Relaxed surfaces of Ba11Ga9C60 (Amm2)

Miller indices refer to the conventional cell with roughly a = 15.3 Å, b = 21.5 Å, c = 7.4 Å. A slab's termination, or an adsorbate's site, needn't be the most stable one. Unless it was free, the lattice is the bulk crystal's, which may come from another functional.

A (251) slab (44 Ba, 240 C and 36 Ga atoms), relaxed in r2SCAN+rVV10 with the first 130 atoms held:
320
Lattice="18.9402 0 0 9.7551 19.1547 0 0 0 29.1676" pbc="T T F"
C 7.018 0.447 12.425
Ga 13.372 0.426 12.44
C 7.681 1.712 12.43
C 9.035 4.238 12.448
Ga 15.319 4.232 12.425
C 9.681 5.527 12.443
Ba 6.824 6.155 12.433
C 3.973 6.816 12.44
C 4.624 8.1 12.437
C 10.883 8.129 12.393
Ga 17.265 8.061 12.432
C 11.516 9.411 12.387
Ga 19.223 11.918 12.443
C 12.803 11.972 12.38
C 13.448 13.25 12.378
C 14.786 15.782 12.405
C 15.451 17.05 12.415
C 0.856 0.366 12.503
C 2.138 2.929 12.495
Ba 11.947 3.554 12.536
C 2.752 4.221 12.476
Ba 13.847 7.422 12.461
C 5.973 10.628 12.451
Ba 15.787 11.248 12.476
C 6.63 11.899 12.453
C 7.958 14.443 12.465
Ba 17.834 15.063 12.489
C 8.643 15.704 12.488
C 9.961 18.243 12.503
Ba 19.761 18.851 12.495
C 6.162 0.074 13.515
C 7.511 2.6 13.539
C 10.111 7.721 13.533
C 11.39 10.28 13.517
C 12.028 11.564 13.51
C 25.352 12.813 13.534
C 13.286 14.138 13.492
C 26.014 14.093 13.538
C 13.939 15.412 13.496
C 15.255 17.959 13.508
C 0.691 1.256 13.613
C 1.344 2.53 13.616
C 8.217 3.846 13.569
C 2.602 5.103 13.598
C 9.521 6.416 13.563
C 22.175 6.388 13.59
C 23.461 8.957 13.58
C 24.097 10.236 13.57
C 8.469 16.597 13.595
C 9.132 17.864 13.605
C 5.986 0.969 14.617
Ba 15.74 1.622 14.628
C 6.67 2.226 14.637
Ga 14.374 4.78 14.643
Ba 17.783 5.418 14.632
Ga 16.305 8.572 14.644
Ba 19.723 9.244 14.646
C 10.605 9.875 14.646
C 11.884 12.444 14.631
Ba 21.628 13.131 14.581
C 12.497 13.741 14.614
C 13.774 16.301 14.606
Ba 23.553 16.919 14.586
C 14.424 17.579 14.606
Ga 12.394 0.914 14.664
C 18.784 0.885 14.704
C 20.122 3.418 14.73
C 8.045 4.742 14.686
C 20.768 4.696 14.729
C 8.701 6.023 14.686
C 22.05 7.26 14.723
C 22.688 8.542 14.716
C 9.962 8.596 14.651
C 23.94 11.118 14.688
Ga 18.234 12.392 14.675
C 24.534 12.421 14.655
C 25.848 14.985 14.655
Ga 20.179 16.249 14.709
C 26.555 16.231 14.689
C 27.876 18.768 14.697
C 5.157 0.588 15.719
C 6.495 3.12 15.745
C 12.347 14.622 15.734
C 12.98 15.904 15.727
C 14.267 18.465 15.72
C 18.607 1.781 15.806
Ba 9.543 2.401 15.829
C 19.292 3.042 15.829
C 7.16 4.388 15.756
C 20.61 5.581 15.843
Ba 11.47 6.189 15.835
C 8.482 6.94 15.765
Ga 14.836 6.919 15.781
C 21.261 6.859 15.843
C 9.145 8.205 15.77
C 22.543 9.421 15.835
C 10.499 10.731 15.789
Ga 16.783 10.725 15.766
C 23.156 10.714 15.817
C 11.146 12.02 15.784
Ba 8.288 12.648 15.774
C 24.378 13.309 15.781
Ba 15.311 13.915 15.802
Ga 18.729 14.554 15.773
C 25.029 14.592 15.778
C 26.378 17.12 15.792
Ba 17.252 17.741 15.816
Ga 20.687 18.41 15.783
C 27.035 18.392 15.794
Ba 13.411 10.047 15.876
C 4.995 1.476 16.833
C 5.648 2.75 16.836
C 6.964 5.297 16.849
C 17.061 0.151 16.875
C 17.723 1.431 16.879
C 19.118 3.935 16.935
C 19.781 5.202 16.946
C 7.626 6.567 16.856
C 8.975 9.093 16.88
C 9.681 10.339 16.91
C 23.006 11.596 16.938
C 10.985 12.909 16.904
C 23.639 12.88 16.931
C 11.575 14.214 16.873
C 24.926 15.45 16.921
C 25.561 16.729 16.911
C 12.854 16.773 16.858
C 13.492 18.057 16.851
C 21.095 7.749 16.953
C 21.749 9.023 16.956
Ba 26.011 14.351 6.666
Ba 2.428 4.749 6.851
Ba 22.816 10.151 6.95
Ba 9.928 18.91 7.412
Ga 22.877 14.516 7.462
C 6.486 10.48 7.647
C 4.721 6.407 7.695
C 5.106 7.699 7.651
C 7.211 11.628 7.66
Ba 15.403 18.856 7.666
Ga 18.054 2.934 7.758
Ba 20.231 16.454 7.832
Ga 25.538 18.128 7.817
C 4.413 3.311 7.948
C 9.424 13.826 7.877
Ga 19.34 7.197 7.968
C 10.192 14.857 7.996
C 18.768 18.628 8.044
C 4.105 2.003 8.071
C 17.532 15.942 8.094
C 9.867 0.516 8.182
C 11.256 3.166 8.246
C 13.746 8.226 8.219
C 15.102 10.883 8.214
C 15.624 12.09 8.181
C 16.981 14.716 8.154
C 12.047 17.232 8.169
C 12.732 18.387 8.188
C 11.956 4.279 8.308
C 13.298 6.987 8.298
Ba 18.389 12.347 8.586
Ga 23.677 16.687 8.647
Ba 12.7 0.841 8.662
Ba 16.403 8.43 8.736
Ga 16.324 1.289 8.828
Ba 14.728 4.544 8.757
Ga 18.124 5.222 8.778
C 5.608 8.383 8.811
C 6.26 9.689 8.815
C 4.607 5.668 8.904
Ga 19.938 9.324 8.95
C 7.772 12.139 8.872
C 4.288 4.248 9.02
Ga 21.667 13.067 9.01
C 8.682 13.265 8.963
C 13.418 9.259 9.134
C 14.057 10.53 9.128
C 15.348 13.103 9.133
C 15.993 14.371 9.124
C 10.349 15.664 9.137
C 17.267 16.924 9.101
C 17.91 18.218 9.1
C 2.774 0.201 9.244
C 3.343 1.528 9.195
C 9.591 1.533 9.165
C 10.262 2.791 9.19
C 11.623 5.345 9.215
C 12.246 6.623 9.204
C 11.171 16.827 9.22
C 4.658 6.463 10.097
C 5.227 7.784 10.059
C 6.53 10.347 10.066
C 7.244 11.594 10.091
C 8.658 1.214 10.211
C 10.027 3.734 10.245
C 3.691 3.755 10.235
C 10.67 5.015 10.234
C 11.905 7.605 10.2
C 12.517 8.899 10.19
C 13.787 11.476 10.172
C 14.448 12.742 10.188
C 8.789 14.018 10.184
C 9.552 15.235 10.246
C 15.762 15.291 10.195
C 16.421 16.557 10.202
C 17.755 19.1 10.223
C 3.135 2.433 10.283
C 11.033 17.702 10.342
C 11.687 18.981 10.338
Ba 24.099 14.253 10.978
Ba 18.341 2.724 11.101
Ba 20.217 6.605 11.129
Ba 22.137 10.479 11.054
Ga 22.778 17.406 11.064
Ba 26.144 17.997 11.117
Ga 15 1.963 11.227
Ga 18.714 9.749 11.219
Ga 20.716 13.556 11.241
C 8.502 2.103 11.322
C 9.167 3.363 11.331
C 4.103 5.942 11.314
C 10.451 5.941 11.31
Ga 16.899 5.862 11.27
C 11.054 7.23 11.29
C 5.357 8.539 11.278
C 6.026 9.798 11.288
C 12.313 9.813 11.272
C 12.946 11.091 11.267
C 7.376 12.325 11.31
C 8.071 13.576 11.337
C 14.268 13.64 11.285
C 14.939 14.899 11.299
C 16.272 17.442 11.321
C 16.937 18.706 11.329
C 1.721 0.738 11.425
C 2.348 2.022 11.41
C 3.549 4.623 11.359
C 9.493 16.07 11.408
C 10.171 17.331 11.424
C 4.144 1.109 17.922
C 11.993 16.399 17.945
C 13.268 18.979 17.925
C 17.592 2.319 18
C 5.552 3.608 17.968
C 18.296 3.556 18.037
C 6.267 4.847 18.002
C 19.547 6.131 18.013
C 7.657 7.357 18.037
C 20.206 7.398 18.02
C 21.527 9.934 18.032
C 22.169 11.211 18.034
Ga 15.581 11.435 18.006
C 23.441 13.785 18.026
C 11.378 15.11 17.977
C 24.075 15.068 18.019
Ga 17.443 15.218 18.046
C 25.402 17.619 18.018
C 25.999 18.909 17.985
Ga 13.447 7.585 18.056
C 8.337 8.61 18.058
C 9.678 11.148 18.086
C 10.261 12.46 18.056
Ga 19.382 19.053 18.071
Ba 16.845 8.282 18.224
Ba 18.969 12.095 18.184
Ba 20.809 15.897 18.32
Ba 13.093 0.534 18.384
Ga 11.624 3.745 18.467
Ba 15.134 4.45 18.456
C 11.788 17.322 19.028
C 12.424 18.595 19.02
C 16.137 0.643 19.124
C 16.801 1.898 19.131
C 4.038 1.976 19.068
C 4.796 3.177 19.12
C 18.695 5.778 19.106
C 19.972 8.314 19.085
C 20.659 9.578 19.101
C 21.947 12.105 19.128
C 22.605 13.363 19.116
C 10.658 14.663 19.149
C 23.913 15.976 19.128
C 24.593 17.221 19.149
Ga 17.705 17.453 19.086
Ga 9.993 2.11 19.193
C 18.151 4.463 19.151
C 6.415 5.581 19.23
C 10.164 13.323 19.219
Ga 15.909 13.597 19.188
C 7.122 6.808 19.259
C 8.546 9.31 19.308
C 9.163 10.586 19.309
Ga 12.131 5.927 19.372
Ba 12.829 12.629 19.578
Ba 14.542 16.625 19.648
Ba 6.837 1.337 19.701
C 18.378 6.766 20.086
C 18.97 7.997 20.074
C 20.404 10.534 20.138
C 22.496 14.343 20.126
C 2.623 0.33 20.15
C 3.352 1.423 20.186
C 17.417 3.919 20.228
C 21.012 11.761 20.154
C 23.079 15.472 20.155
C 10.671 15.575 20.235
C 11.054 16.829 20.16
C 24.584 18.135 20.228
C 15.536 0.072 20.283
C 16.905 2.733 20.284
C 5.155 3.859 20.308
C 6.008 4.836 20.393
C 9.909 12.587 20.398
Ba 18.701 0.095 20.547
C 7.634 7.39 20.457
C 8.362 8.501 20.487
Ba 11.155 8.849 20.496
C 9.644 11.31 20.469
Ba 8.961 5.053 20.783
Ba 18.837 9.82 22.051

A (120) slab (22 Ba, 120 C and 18 Ga atoms), relaxed in r2SCAN+rVV10 with the first 115 atoms held:
160
Lattice="7.4472 0 0 3.7236 18.5706 0 0 0 38.0306" pbc="T T F"
Ba 6.206 4.46 12.342
C 3.725 8.319 13.103
C 6.207 8.294 13.117
C 8.691 8.314 13.103
Ba 6.216 17.823 13.352
C 2.485 8.716 13.695
C 4.964 8.696 13.71
C 7.447 8.69 13.711
C 6.202 14.856 13.743
C 8.696 14.851 13.748
Ga 1.223 2.459 13.774
Ga 3.698 2.45 13.761
C 3.724 14.805 13.778
Ba 2.482 5.692 14.079
C 7.45 15.265 14.337
C 4.963 15.213 14.368
C 9.936 15.205 14.372
Ba 7.431 12.354 14.634
C 7.45 9.444 14.93
C 2.489 9.504 14.895
C 4.963 9.496 14.899
Ba 6.206 0.446 15.189
Ga 4.947 3.679 15.493
Ga 7.421 3.688 15.506
C 3.724 9.904 15.489
C 6.202 9.853 15.524
C 8.696 9.858 15.519
C 4.964 16.012 15.557
C 7.447 16.018 15.556
C 9.932 15.993 15.572
Ba 6.216 6.886 15.915
C 3.725 16.39 16.165
C 6.207 16.415 16.151
C 8.691 16.395 16.164
C 3.724 10.737 16.663
C 6.202 10.687 16.7
C 8.696 10.693 16.697
Ba 2.482 1.678 16.926
Ga 1.261 4.909 17.228
C 2.489 11.165 17.238
C 4.963 11.159 17.244
Ga 3.727 4.933 17.261
C 7.45 11.113 17.283
C 3.724 17.2 17.344
C 6.207 17.205 17.342
C 8.689 17.2 17.344
Ba 2.453 8.111 17.643
C 4.966 17.614 17.928
C 7.448 17.614 17.928
C 9.93 17.617 17.924
C 2.485 12.037 18.378
C 4.964 12.017 18.391
C 7.447 12.014 18.397
Ba 6.216 3.017 18.66
C 3.725 12.466 18.948
Ga 4.958 6.177 19.015
C 6.207 12.444 18.967
C 8.691 12.464 18.953
C 4.968 18.461 19.078
C 7.448 18.459 19.082
C 9.93 18.481 19.063
Ba 6.216 9.338 19.371
C 4.964 0.338 19.639
C 7.447 0.34 19.634
C 2.485 0.317 19.653
C 3.724 13.311 20.102
C 6.207 13.308 20.107
C 8.689 13.311 20.102
Ba 2.453 4.243 20.387
C 7.45 1.242 20.748
C 4.966 13.725 20.686
C 7.448 13.725 20.687
C 9.93 13.72 20.688
C 2.489 1.189 20.793
C 4.963 1.196 20.787
Ga 3.727 7.421 20.769
Ga 8.708 7.445 20.802
Ba 2.482 10.676 21.105
C 1.249 1.661 21.333
C 6.202 1.667 21.33
C 3.724 1.617 21.367
C 4.968 14.53 21.866
C 7.448 14.535 21.866
C 9.93 14.51 21.88
Ba 6.216 5.468 22.116
C 1.249 2.497 22.511
C 3.724 2.45 22.541
C 6.202 2.501 22.507
Ga 4.947 8.675 22.537
Ga 7.421 8.666 22.524
C 3.724 14.907 22.474
C 6.208 14.932 22.459
C 8.688 14.913 22.474
Ba 6.206 11.908 22.842
C 2.489 2.851 23.135
C 4.963 2.858 23.131
C 7.45 2.911 23.101
Ba 7.431 0 23.397
C 3.726 15.66 23.693
C 6.212 15.72 23.659
C 8.687 15.712 23.663
Ba 2.482 6.662 23.952
C 2.485 3.638 24.335
C 4.964 3.658 24.32
C 7.447 3.664 24.32
Ga 3.698 9.904 24.27
Ga 8.67 9.895 24.257
C 4.972 16.074 24.283
C 7.448 16.12 24.253
C 9.925 16.069 24.287
Ba 9.94 13.102 24.678
C 1.244 4.041 24.928
C 3.725 4.035 24.928
C 6.207 4.06 24.914
Ba 6.206 7.895 25.689
Ba 6.195 1.729 7.793
C 2.481 3.929 8.478
C 4.945 3.796 8.709
C 7.464 3.793 8.712
C 1.245 4.49 8.926
C 3.717 4.49 8.926
C 6.205 4.419 9.042
C 1.241 5.651 9.798
C 3.721 5.652 9.797
C 6.205 5.685 9.758
Ba 2.461 1.971 10.044
C 4.96 6.2 10.243
C 7.451 6.2 10.242
C 2.482 6.164 10.281
Ga 9.891 18.234 10.555
C 2.483 7.122 11.339
C 4.963 7.128 11.333
C 7.449 7.129 11.332
Ba 10.043 14.914 11.48
C 3.724 7.537 11.909
C 6.207 7.534 11.912
C 8.688 7.537 11.91
Ga 7.431 1.133 12.117
Ga 4.958 1.159 12.087
Ga 7.172 11.099 25.852
C 1.241 4.825 26.116
C 3.726 4.824 26.118
C 6.209 4.82 26.121
Ga 4.756 11.166 26.186
C 2.482 5.25 26.677
C 4.967 5.233 26.696
C 7.449 5.239 26.697
C 2.481 6.245 27.697
C 4.967 6.18 27.769
C 7.452 6.195 27.765
C 3.722 6.76 28.161
C 8.691 6.795 28.163
C 6.209 6.719 28.253
C 3.722 7.972 28.936
C 6.209 8.012 28.931
C 8.692 8.036 28.914
C 2.494 8.647 29.248
C 4.96 8.643 29.229
C 7.446 8.71 29.16
Ba 3.742 10.965 29.453

A (120) slab (33 Ba, 180 C and 27 Ga atoms), relaxed in r2SCAN+rVV10 with the first 121 atoms held:
240
Lattice="7.4472 0 0 3.7236 18.5706 0 0 0 46.794" pbc="T T F"
Ba 2.482 1.678 16.926
Ga 1.261 4.909 17.228
C 2.489 11.165 17.238
C 4.963 11.159 17.244
Ga 3.727 4.933 17.261
C 7.45 11.113 17.283
C 3.724 17.2 17.344
C 6.207 17.205 17.342
C 8.689 17.2 17.344
Ba 2.453 8.111 17.643
C 4.966 17.614 17.928
C 7.448 17.614 17.928
C 9.93 17.617 17.924
C 2.485 12.037 18.378
C 4.964 12.017 18.391
C 7.447 12.014 18.397
Ba 6.216 3.017 18.66
C 3.725 12.466 18.948
Ga 4.958 6.177 19.015
C 6.207 12.444 18.967
C 8.691 12.464 18.953
C 4.968 18.461 19.078
C 7.448 18.459 19.082
C 9.93 18.481 19.063
Ba 6.216 9.338 19.371
C 4.964 0.338 19.639
C 7.447 0.34 19.634
C 2.485 0.317 19.653
C 3.724 13.311 20.102
C 6.207 13.308 20.107
C 8.689 13.311 20.102
Ba 2.453 4.243 20.387
C 7.45 1.242 20.748
C 4.966 13.725 20.686
C 7.448 13.725 20.687
C 9.93 13.72 20.688
C 2.489 1.189 20.793
C 4.963 1.196 20.787
Ga 3.727 7.421 20.769
Ga 8.708 7.445 20.802
Ba 2.482 10.676 21.105
C 1.249 1.661 21.333
C 6.202 1.667 21.33
C 3.724 1.617 21.367
C 4.968 14.53 21.866
C 7.448 14.535 21.866
C 9.93 14.51 21.88
Ba 6.216 5.468 22.116
C 1.249 2.497 22.511
C 3.724 2.45 22.541
C 6.202 2.501 22.507
Ga 4.947 8.675 22.537
Ga 7.421 8.666 22.524
C 3.724 14.907 22.474
C 6.208 14.932 22.459
C 8.688 14.913 22.474
Ba 6.206 11.908 22.842
C 2.489 2.851 23.135
C 4.963 2.858 23.131
C 7.45 2.911 23.101
Ba 7.431 0 23.397
C 3.726 15.66 23.693
C 6.212 15.72 23.659
C 8.687 15.712 23.663
Ba 2.482 6.662 23.952
C 2.485 3.638 24.335
C 4.964 3.658 24.32
C 7.447 3.664 24.32
Ga 3.698 9.904 24.27
Ga 8.67 9.895 24.257
C 4.972 16.074 24.283
C 7.448 16.12 24.253
C 9.925 16.069 24.287
Ba 9.94 13.102 24.678
C 1.244 4.041 24.928
C 3.725 4.035 24.928
C 6.207 4.06 24.914
C 7.448 16.953 25.427
C 4.972 16.909 25.461
C 9.925 16.903 25.464
Ba 6.206 7.895 25.689
Ga 4.984 11.126 25.992
Ga 7.45 11.149 26.025
C 3.726 17.329 26.046
C 6.212 17.382 26.001
C 8.687 17.375 26.007
C 1.242 4.845 26.108
C 3.724 4.845 26.107
C 6.207 4.85 26.106
Ba 6.176 14.327 26.407
C 2.483 5.263 26.687
C 4.966 5.26 26.692
C 7.448 5.26 26.692
C 6.208 18.253 27.141
C 3.724 18.23 27.16
C 8.688 18.233 27.155
Ba 2.493 9.233 27.423
C 1.244 0.109 27.716
C 3.725 0.111 27.712
C 6.207 0.09 27.731
C 2.483 6.127 27.827
C 4.968 6.107 27.841
C 7.448 6.105 27.846
Ga 8.681 12.393 27.779
Ba 9.94 15.554 28.134
C 6.208 6.533 28.416
C 3.724 6.556 28.397
C 8.688 6.554 28.403
C 1.242 0.957 28.866
C 3.724 0.956 28.866
C 6.207 0.953 28.87
Ba 6.176 10.459 29.151
C 4.966 1.371 29.45
C 2.483 1.366 29.452
C 7.448 1.371 29.45
C 3.726 7.458 29.511
Ga 7.45 13.638 29.533
C 6.212 7.405 29.556
C 8.687 7.412 29.55
Ga 4.984 13.661 29.566
Ba 6.206 16.892 29.868
Ba 6.2 2.289 7.031
C 2.485 3.794 8.602
C 4.961 3.68 8.805
C 7.457 3.679 8.805
C 1.252 4.337 9.077
C 3.718 4.335 9.078
C 6.209 4.323 9.126
Ga 6.098 0.463 9.82
Ba 2.458 1.603 9.886
C 6.208 5.574 9.87
C 1.245 5.489 9.963
C 3.724 5.489 9.964
C 2.485 6.02 10.431
C 4.964 6.06 10.386
C 7.452 6.06 10.385
C 2.485 7.044 11.427
C 4.966 7.018 11.448
C 7.449 7.019 11.446
Ba 10.006 15.548 11.602
Ba 6.2 3.692 11.937
Ga 7.441 0.459 12.026
C 3.727 7.475 11.988
C 6.208 7.458 12
C 8.689 7.474 11.988
Ga 4.961 0.541 12.053
C 6.208 8.306 13.145
C 3.726 8.294 13.159
C 8.692 8.295 13.155
Ba 6.234 17.268 13.154
Ga 1.25 2.025 13.596
Ga 3.706 2.009 13.686
C 2.486 8.687 13.745
C 4.965 8.693 13.741
C 7.449 8.693 13.739
Ba 2.506 5.343 13.841
C 8.685 14.743 13.829
C 3.722 14.756 13.811
Ba 7.475 12.302 13.918
C 6.207 14.594 13.911
C 4.958 15.014 14.482
C 7.447 15.056 14.486
C 9.935 15.102 14.452
C 2.488 9.51 14.918
C 4.965 9.495 14.928
C 7.45 9.452 14.955
Ba 6.23 0.291 15.147
Ga 7.481 3.556 15.347
Ga 4.954 3.514 15.398
C 3.725 9.911 15.502
C 6.204 9.872 15.53
C 8.696 9.883 15.522
C 4.963 15.872 15.659
C 7.447 15.888 15.669
C 9.931 15.881 15.672
Ba 6.227 6.75 15.818
C 3.725 16.304 16.231
C 6.204 16.318 16.219
C 8.69 16.311 16.232
C 3.725 10.742 16.67
C 6.204 10.72 16.688
C 8.695 10.722 16.687
C 2.48 7.846 30.105
C 4.97 7.841 30.108
C 7.447 7.824 30.127
C 2.479 2.293 30.543
C 4.97 2.321 30.519
C 7.448 2.323 30.528
C 3.724 2.78 31.038
C 6.209 2.809 31.049
Ba 2.511 11.845 30.987
C 1.239 2.786 31.067
C 7.445 8.65 31.295
C 2.476 8.682 31.268
C 4.967 8.666 31.28
Ga 3.755 15.083 31.417
Ga 8.694 15.094 31.383
Ba 9.94 18.43 31.739
C 3.721 9.1 31.842
C 6.207 9.047 31.88
C 8.684 9.066 31.867
C 1.234 3.812 32.116
C 3.728 3.793 32.07
C 6.211 3.775 32.147
C 2.491 4.308 32.601
C 4.962 4.266 32.633
C 7.447 4.266 32.689
Ba 6.26 13.269 32.934
C 3.718 9.873 33.05
C 6.202 9.877 33.047
C 8.681 9.868 33.052
Ga 7.474 16.625 33.13
Ga 5.02 16.65 33.117
Ba 3.791 6.476 33.406
C 2.476 10.261 33.643
C 4.957 10.277 33.63
C 7.442 10.274 33.63
Ba 2.47 1.682 33.785
Ga 3.643 18.087 34.737
C 2.474 11.121 34.781
C 4.951 11.11 34.789
C 7.439 11.107 34.792
Ba 10.01 14.936 34.828
Ga 8.574 18.078 34.897
C 6.194 11.546 35.34
C 3.711 11.572 35.331
C 8.679 11.568 35.328
C 6.189 12.594 36.31
C 8.677 12.546 36.374
C 3.708 12.552 36.378
C 4.949 13.148 36.766
C 7.43 13.126 36.758
C 9.914 13.055 36.893
C 7.425 14.341 37.536
C 4.947 14.394 37.518
C 9.911 14.333 37.621
C 3.699 15.041 37.808
C 6.194 15.01 37.837
C 8.662 14.99 37.875
Ba 7.397 17.315 38.058
